Relaxed crystal structures

EuPdIn4 (Cmcm), relaxed in r2SCAN:
{"group": "Cmcm", "cell": {"a": 4.555, "b": 17.07, "c": 7.386}, "sites": [["Eu", "4c", 0, 0.3775, 0.25], ["Pd", "4c", 0, 0.7238, 0.25], ["In", "4a", 0, 0, 0], ["In", "4c", 0, 0.5679, 0.25], ["In", "8f", 0, 0.184, 0.048]]}

EuIrIn4 (Cmcm), relaxed in r2SCAN:
{"group": "Cmcm", "cell": {"a": 4.5, "b": 17.012, "c": 7.436}, "sites": [["Eu", "4c", 0, 0.3742, 0.25], ["Ir", "4c", 0, 0.7256, 0.25], ["In", "4a", 0, 0, 0], ["In", "4c", 0, 0.5691, 0.25], ["In", "8f", 0, 0.1855, 0.0489]]}

KPtIn4 (P4/mmm), relaxed in r2SCAN:
{"group": "P4/mmm", "cell": {"a": 4.479, "c": 9.396}, "sites": [["Pt", "1a", 0, 0, 0], ["K", "1d", 0.5, 0.5, 0.5], ["In", "4i", 0, 0.5, 0.1752]]}

KIrIn4 (P4/nbm), no spin, relaxed in r2SCAN:
{"group": "P4/nbm", "origin": 2, "cell": {"a": 6.37, "c": 8.708}, "sites": [["Ir", "2a", 0.25, 0.25, 0], ["K", "2b", 0.25, 0.25, 0.5], ["In", "8m", 0.5735, 0.4265, 0.1658]]}

IrIn4I (P4/nbm), relaxed in r2SCAN:
{"group": "P4/nbm", "origin": 2, "cell": {"a": 6.386, "c": 8.74}, "sites": [["Ir", "2a", 0.25, 0.25, 0], ["I", "2d", 0.75, 0.25, 0.5], ["In", "8m", 0.5788, 0.4212, 0.1602]]}

IrIn4I (P4/nbm), no spin, relaxed in r2SCAN:
{"group": "P4/nbm", "origin": 2, "cell": {"a": 6.205, "c": 8.69}, "sites": [["Ir", "2a", 0.25, 0.25, 0], ["I", "2b", 0.25, 0.25, 0.5], ["In", "8m", 0.5745, 0.4255, 0.1759]]}

NaIrIn4 (Fmmm), no spin, relaxed in r2SCAN:
{"group": "Fmmm", "cell": {"a": 8.942, "b": 5.644, "c": 22.507}, "sites": [["Ir", "8f", 0.25, 0.25, 0.25], ["Na", "8i", 0, 0, 0.0722], ["In", "8i", 0, 0, 0.2188], ["In", "8g", 0.3292, 0, 0], ["In", "16n", 0.3305, 0, 0.1461]]}

LiIrIn4 (Cmme), relaxed in r2SCAN:
{"group": "Cmme", "cell": {"a": 9.217, "b": 5.985, "c": 9.431}, "sites": [["Ir", "4a", 0.25, 0, 0], ["Li", "4b", 0.25, 0, 0.5], ["In", "4g", 0, 0.25, 0.0478], ["In", "4g", 0, 0.25, 0.5052], ["In", "8n", 0.2982, 0.25, 0.2424]]}

NaIrIn4 (Cmme), no spin, relaxed in r2SCAN:
{"group": "Cmme", "cell": {"a": 9.026, "b": 5.782, "c": 10.976}, "sites": [["Ir", "4a", 0.25, 0, 0], ["Na", "4b", 0.25, 0, 0.5], ["In", "4g", 0, 0.25, 0.0598], ["In", "4g", 0, 0.25, 0.3321], ["In", "8n", 0.3257, 0.25, 0.2127]]}

SrIrIn4 (Fmmm), no spin, relaxed in r2SCAN:
{"group": "Fmmm", "cell": {"a": 5.591, "b": 9.136, "c": 23.656}, "sites": [["Sr", "8i", 0, 0, 0.0791], ["Ir", "8f", 0.25, 0.25, 0.25], ["In", "8h", 0, 0.3291, 0], ["In", "8i", 0, 0, 0.2229], ["In", "16m", 0, 0.1653, 0.3481]]}

BaIrIn4 (Cmcm), relaxed in r2SCAN:
{"group": "Cmcm", "cell": {"a": 4.612, "b": 17.895, "c": 7.5}, "sites": [["Ba", "4c", 0, 0.3796, 0.25], ["Ir", "4c", 0, 0.7242, 0.25], ["In", "4a", 0, 0, 0], ["In", "4c", 0, 0.5758, 0.25], ["In", "8f", 0, 0.1914, 0.0519]]}

NaHgIn4 (Pmmm), relaxed in r2SCAN:
{"group": "Pmmm", "cell": {"a": 3.586, "b": 4.464, "c": 9.69}, "sites": [["Hg", "1a", 0, 0, 0], ["Na", "1h", 0.5, 0.5, 0.5], ["In", "2t", 0.5, 0.5, 0.1616], ["In", "2q", 0, 0, 0.313]]}
